Relaxed surfaces of RuSbI (P213)

Miller indices refer to the conventional cell with roughly a = 6.5 Å. A slab's termination, or an adsorbate's site, needn't be the most stable one. Unless it was free, the lattice is the bulk crystal's, which may come from another functional.

A (100) slab (8 I, 8 Ru and 8 Sb atoms), relaxed in r2SCAN+rVV10:
24
Lattice="6.483 0 0 0 6.483 0 0 0 25.8814" pbc="T T F"
I 0.821 4.142 7.153
Sb 2.206 0.999 7.281
Ru 0.038 0.015 8.217
Ru 3.212 3.113 8.22
I 4.044 5.615 8.804
Sb 5.582 2.331 8.959
Sb 0.874 5.605 10.448
I 2.406 2.4 10.508
Ru 6.437 3.284 11.256
Ru 3.184 6.448 11.349
I 5.64 0.837 12.163
Sb 4.1 4.111 12.185
Sb 2.383 0.869 13.696
I 0.843 4.078 13.718
Ru 3.299 3.207 14.533
Ru 0.046 0.043 14.626
Sb 5.609 2.363 15.433
I 4.077 5.642 15.373
Sb 0.901 5.573 16.922
I 2.439 2.374 17.078
Ru 6.445 3.256 17.665
Ru 3.272 6.354 17.661
Sb 4.277 4.241 18.6
I 5.662 0.9 18.728

A (110) slab (12 I, 12 Ru and 12 Sb atoms), relaxed in r2SCAN+rVV10:
36
Lattice="6.483 0 0 0 9.1684 0 0 0 28.0928" pbc="T T F"
I 5.87 6.97 7.061
I 4.09 3.353 8.117
Sb 2.307 5.748 8.297
Ru 6.382 0 8.548
Ru 0.023 4.593 8.455
Sb 0.86 2.283 9.367
Sb 4.082 9.156 9.588
Ru 3.244 6.89 10.492
Ru 3.197 2.201 10.56
Sb 5.592 5.6 10.592
I 0.802 8.058 10.654
I 2.402 4.58 11.69
I 5.652 2.291 11.824
Sb 2.383 1.236 12.872
Ru 6.44 4.65 12.902
I 4.088 7.975 12.897
Ru 0.062 -0.001 12.987
Sb 0.873 6.869 13.975
Sb 4.115 4.591 14.117
Ru 3.303 2.293 15.106
Sb 5.624 1.056 15.221
I 0.846 3.485 15.196
Ru 3.199 6.81 15.191
I 2.411 0.001 16.269
I 5.643 6.881 16.403
I 4.044 3.402 17.439
Ru 6.438 0.091 17.533
Sb 2.351 5.86 17.501
Ru 0.002 4.57 17.6
Sb 0.84 2.304 18.505
Sb 4.101 0.009 18.725
Ru 3.14 2.292 19.545
Ru 3.265 6.868 19.638
Sb 5.549 5.713 19.796
I 0.849 8.108 19.976
I 2.628 4.49 21.032

A (111) slab (12 I, 12 Ru and 12 Sb atoms), relaxed in r2SCAN+rVV10 with the first 12 atoms held:
36
Lattice="9.1684 0 0 4.5842 7.9401 0 0 0 24.6634" pbc="T T F"
I 10.275 2.008 10.953
I 5.77 5.978 10.953
I 11.46 7.894 10.953
Sb 9.168 5.293 11.973
Ru 6.942 3.932 12.313
Ru 11.46 4.046 12.313
Ru 9.102 7.902 12.313
Ru 0 0 12.421
I 4.584 2.647 12.759
Sb 2.292 0.095 13.71
Sb 7.94 1.938 13.71
Sb 3.52 5.908 13.71
I 5.706 0.594 7.113
I 2.245 2.701 7.113
I 5.801 4.645 7.113
Sb 0 0 8.392
Ru 9.126 2.539 8.722
Ru 4.584 2.647 8.704
Ru 11.575 6.634 8.722
Ru 6.804 6.707 8.722
I 9.168 5.293 8.843
Sb 3.54 0.635 9.954
Sb 6.849 2.748 9.954
Sb 3.364 4.557 9.954
I 10.336 3.308 14.699
I 6.865 5.275 14.699
I 10.304 7.297 14.699
Sb 4.584 2.647 15.732
Ru 2.4 1.218 16.021
Ru 6.913 1.47 16.021
Ru 4.439 5.252 16.021
Ru 9.168 5.293 16.201
I 0 0 16.746
Sb 7.646 3.48 17.313
Sb 11.5 4.881 17.313
Sb 8.359 7.519 17.313

A (211) slab (32 I, 32 Ru and 32 Sb atoms), relaxed in r2SCAN+rVV10 with the first 40 atoms held:
96
Lattice="11.2289 0 0 0 18.3368 0 0 0 25.0068" pbc="T T F"
Ru 11.202 4.584 10.572
Ru 11.202 13.753 10.572
Sb 8.856 5.648 11.11
Sb 8.856 14.817 11.11
I 6.099 7.982 11.18
I 6.099 17.151 11.18
I 2.356 0 11.773
Ru 3.824 2.292 11.819
I 7.905 2.292 11.819
Sb 10.862 2.292 11.819
Ru 3.716 6.81 11.78
I 2.356 9.168 11.773
Ru 3.824 11.46 11.819
I 7.905 11.46 11.819
Sb 10.862 11.46 11.819
Ru 3.716 15.979 11.78
Sb 5.113 4.584 11.913
Sb 5.113 13.753 11.913
Sb 1.37 5.812 12.433
Sb 1.37 14.981 12.433
I 9.842 8.062 12.503
I 9.842 17.231 12.503
Ru 7.459 4.65 13.104
Ru 7.459 13.819 13.104
Ru 7.459 0 13.218
Ru 7.459 9.168 13.218
Sb 5.113 1.064 13.756
I 2.356 3.398 13.827
Sb 5.113 10.232 13.756
I 2.356 12.567 13.827
Ru 11.202 2.226 14.427
I 9.842 4.584 14.419
Ru 11.202 11.394 14.427
I 9.842 13.753 14.419
Ru 0.081 6.876 14.465
I 4.162 6.876 14.465
Sb 7.119 6.876 14.465
Ru 0.081 16.045 14.465
I 4.162 16.045 14.465
Sb 7.119 16.045 14.465
I 6.275 17.283 7.025
I 6.659 4.525 7.764
Ru 3.693 9.401 7.923
Ru 3.979 18.225 8.015
I 9.971 3.393 8.432
Sb 1.326 9.979 8.409
I 9.978 12.492 8.389
I 6.647 13.779 8.408
Sb 1.68 0.809 8.536
I 0.427 6.772 9.056
I 0.426 15.948 9.055
Sb 3.553 7.296 9.208
Ru 7.648 11.275 9.235
Sb 3.495 16.032 9.2
Ru 7.533 2.289 9.267
Sb 8.713 8.935 9.257
Ru 7.611 16.213 9.305
Sb 8.862 0.104 9.363
Ru 7.288 6.637 9.381
Ru 4.835 5.179 9.456
Sb 5.081 10.812 9.579
Ru 4.335 13.581 9.568
I 2.436 3.578 9.738
Sb 5.171 1.332 9.802
I 2.103 12.5 9.883
Ru 0.035 0.054 10.416
Ru 11.165 9.166 10.428
Sb 1.371 0.025 14.614
Sb 1.351 9.185 14.633
I 6.092 3.462 15.039
I 6.102 12.618 15.015
Sb 8.875 1.213 15.06
Sb 8.855 10.379 15.082
Ru 3.744 0.067 15.697
Ru 3.702 9.266 15.765
Ru 3.767 13.739 15.82
Ru 3.794 4.523 15.858
Sb 1.531 5.738 16.277
Sb 1.593 15.07 16.315
I 9.825 17.159 16.621
I 9.822 7.967 16.651
Ru 7.367 2.292 16.827
Ru 7.374 11.532 16.856
Sb 3.324 2.219 16.982
Ru 7.338 6.804 16.99
Sb 3.351 11.476 16.999
Ru 7.427 16.009 16.972
I 0.395 11.831 17.105
I 0.357 2.412 17.162
Sb 8.476 4.509 17.266
I 6.102 9.224 17.324
I 6.035 18.307 17.311
Sb 8.514 13.709 17.365
Sb 5.582 14.394 17.63
Sb 5.261 5.588 17.712
I 2.635 7.945 17.932

A (201) slab (16 I, 16 Ru and 16 Sb atoms), relaxed in r2SCAN+rVV10:
48
Lattice="6.483 0 0 0 14.4965 0 0 0 25.3443" pbc="T T F"
Sb 3.653 1.888 7.256
Sb 2.173 12.696 7.301
I 2.152 6.719 7.528
Ru 3.335 4.282 7.843
I 4.076 10.338 7.778
Ru 6.468 11.538 7.839
I 0.801 1.191 8.614
I 5.767 4.662 8.586
Ru 3.275 14.456 8.934
Ru 6.458 7.306 9.148
Sb 0.946 9.721 9.347
Sb 5.626 13.293 9.442
Sb 2.456 4.083 10.176
Sb 4.146 7.625 10.234
Ru 3.238 10.051 10.511
Ru 0.121 2.942 10.557
I 2.459 12.658 10.827
I 4.156 1.748 10.871
I 0.847 6.924 11.549
I 5.687 10.518 11.627
Ru 3.322 5.803 11.898
Ru 0.009 13.122 11.924
Sb 0.925 1.071 12.218
Sb 5.662 4.639 12.338
Sb 2.421 9.857 13.006
Sb 4.166 13.425 13.126
Ru 3.251 1.375 13.42
Ru 0.081 8.693 13.446
I 2.445 3.979 13.718
I 4.089 7.573 13.795
I 5.7 1.838 14.517
I 0.915 12.749 14.474
Ru 6.479 4.446 14.834
Ru 3.362 11.555 14.787
Sb 0.904 6.871 15.11
Sb 5.697 10.414 15.169
Sb 2.384 1.203 15.902
Sb 4.187 4.776 15.998
Ru 3.216 7.19 16.196
Ru 0.034 0.04 16.41
I 4.043 13.306 16.73
I 2.525 9.834 16.759
Ru 3.227 2.958 17.505
Ru 0.094 10.215 17.501
I 0.835 4.158 17.566
I 5.394 7.778 17.816
Sb 5.415 1.801 18.043
Sb 0.412 12.609 18.088

A (210) slab (16 I, 16 Ru and 16 Sb atoms), relaxed in r2SCAN+rVV10:
48
Lattice="6.483 0 0 0 14.4965 0 0 0 26.7673" pbc="T T F"
I 4.073 1.759 7.079
I 5.837 5.681 7.099
Ru 0.004 2.969 7.753
Sb 0.997 0.651 7.869
Sb 2.3 4.094 7.958
Ru 3.103 0.088 9.15
Ru 6.392 7.162 9.265
I 4.142 10.476 9.971
Sb 5.58 3.16 10.089
I 5.621 14.063 10.059
Sb 4.1 6.824 10.261
Ru 3.234 4.397 10.408
Ru 0.02 11.557 10.601
Sb 0.892 9.059 10.741
I 2.388 1.836 10.835
Sb 2.334 12.767 10.838
I 0.805 5.459 10.933
Ru 6.442 1.512 11.941
Ru 3.222 8.637 11.875
I 4.092 4.676 13.034
Sb 5.62 11.854 12.991
Sb 4.11 1.074 13.081
I 5.672 8.324 13.107
Ru 3.304 13.059 13.276
Ru 0.062 5.786 13.491
Sb 0.868 3.274 13.686
I 2.431 10.521 13.66
I 0.85 14.169 13.734
Sb 2.379 6.992 13.776
Ru 3.2 2.837 14.827
Ru 6.464 10.209 14.893
I 4.046 13.386 15.834
I 5.629 2.513 15.932
Sb 5.576 6.079 15.929
Sb 4.133 9.787 16.026
Ru 3.261 7.289 16.167
Ru 6.476 14.448 16.359
Sb 0.859 12.021 16.506
Sb 2.339 1.189 16.678
I 2.38 4.783 16.708
I 0.9 8.37 16.796
Ru 3.151 11.683 17.502
Ru 6.345 4.261 17.617
Sb 5.541 0.255 18.809
Sb 4.238 3.698 18.898
Ru 3.246 1.38 19.014
I 0.831 2.59 19.688
I 2.596 13.165 19.668

A (221) slab (20 I, 20 Ru and 20 Sb atoms), relaxed in r2SCAN+rVV10 with the first 25 atoms held:
60
Lattice="9.1684 0 0 4.5842 13.7526 0 0 0 26.258" pbc="T T F"
I 10.275 4.611 10.973
Sb 9.168 8.05 11.06
I 6.876 2.634 11.532
Sb 12.524 12.934 11.484
Ru 11.46 6.942 11.727
Ru 6.942 6.832 11.758
Sb 6.876 11.161 11.986
I 1.186 0.791 12.053
I 4.584 5.717 12.537
Sb 3.52 9.114 12.565
Ru 4.518 3.012 12.839
Ru 9.168 3.078 12.932
I 10.275 10.723 13.134
Sb 4.584 0.409 13.221
Sb 7.94 5.294 13.645
I 6.876 8.746 13.693
Ru 6.942 12.944 13.919
Ru 11.46 13.055 13.888
Sb 2.292 3.52 14.147
I 10.354 6.903 14.214
Sb 8.104 1.473 14.726
I 4.584 11.829 14.698
Ru 4.518 9.124 15
Ru 9.168 9.19 15.093
I 5.69 3.083 15.295
I 2.216 4.288 7.135
I 5.593 2.157 7.678
Ru 9.167 4.432 8.702
Ru 4.565 4.508 8.654
I 5.783 12.242 8.732
Sb 9.133 1.918 8.979
I 11.432 10.422 9.237
Sb 3.527 6.644 9.476
Ru 6.954 0.809 9.726
Ru 2.221 0.888 9.703
Sb 6.888 5.032 9.795
I 5.792 8.51 9.8
I 9.149 13.298 10.232
Sb 3.522 2.985 10.439
Ru 9.142 10.607 10.822
Ru 4.586 10.73 10.79
Sb 4.616 6.517 15.442
I 2.284 1.137 15.739
Sb 7.854 11.361 15.813
Ru 6.921 5.395 15.981
Ru 2.398 5.213 16.064
I 10.229 13.002 16.256
Sb 11.458 9.678 16.363
Sb 8.054 7.549 16.802
Ru 9.172 1.361 17.142
I 9.17 4.166 17.089
Ru 4.53 1.556 17.222
Sb 4.532 12.578 17.514
I 5.706 9.155 17.619
Sb 3.691 3.922 17.768
Ru 6.83 11.566 18.145
Ru 11.358 11.678 18.064
Sb 6.934 0.997 18.384
Sb 2.561 0.331 18.606
I 9.149 10.797 19.305
